Relaxed surfaces of InGeS3 (P-31m)

Miller indices refer to the conventional cell with roughly a = 6.4 Å, c = 7.2 Å. A slab's termination, or an adsorbate's site, needn't be the most stable one. Unless it was free, the lattice is the bulk crystal's, which may come from another functional.

A (0001) slab (4 Ge, 4 In and 12 S atoms), relaxed in r2SCAN+rVV10:
20
Lattice="6.2976 0 0 -3.1488 5.4539 0 0 0 24.2694" pbc="T T F"
S 4.134 0 7.167
S 1.082 1.873 7.167
S -2.067 3.581 7.167
Ge 0 0 7.686
In 3.149 1.818 8.857
In 0 3.636 8.857
Ge 0 0 10.02
S 2.161 0 10.547
S -1.081 1.872 10.547
S 2.068 3.582 10.547
S 4.137 0 13.723
S 1.081 1.872 13.723
S -2.068 3.582 13.723
Ge 0 0 14.25
In 3.149 1.818 15.412
In 0 3.636 15.412
Ge 0 0 16.584
S 2.163 0 17.102
S -1.082 1.873 17.102
S 2.067 3.581 17.102
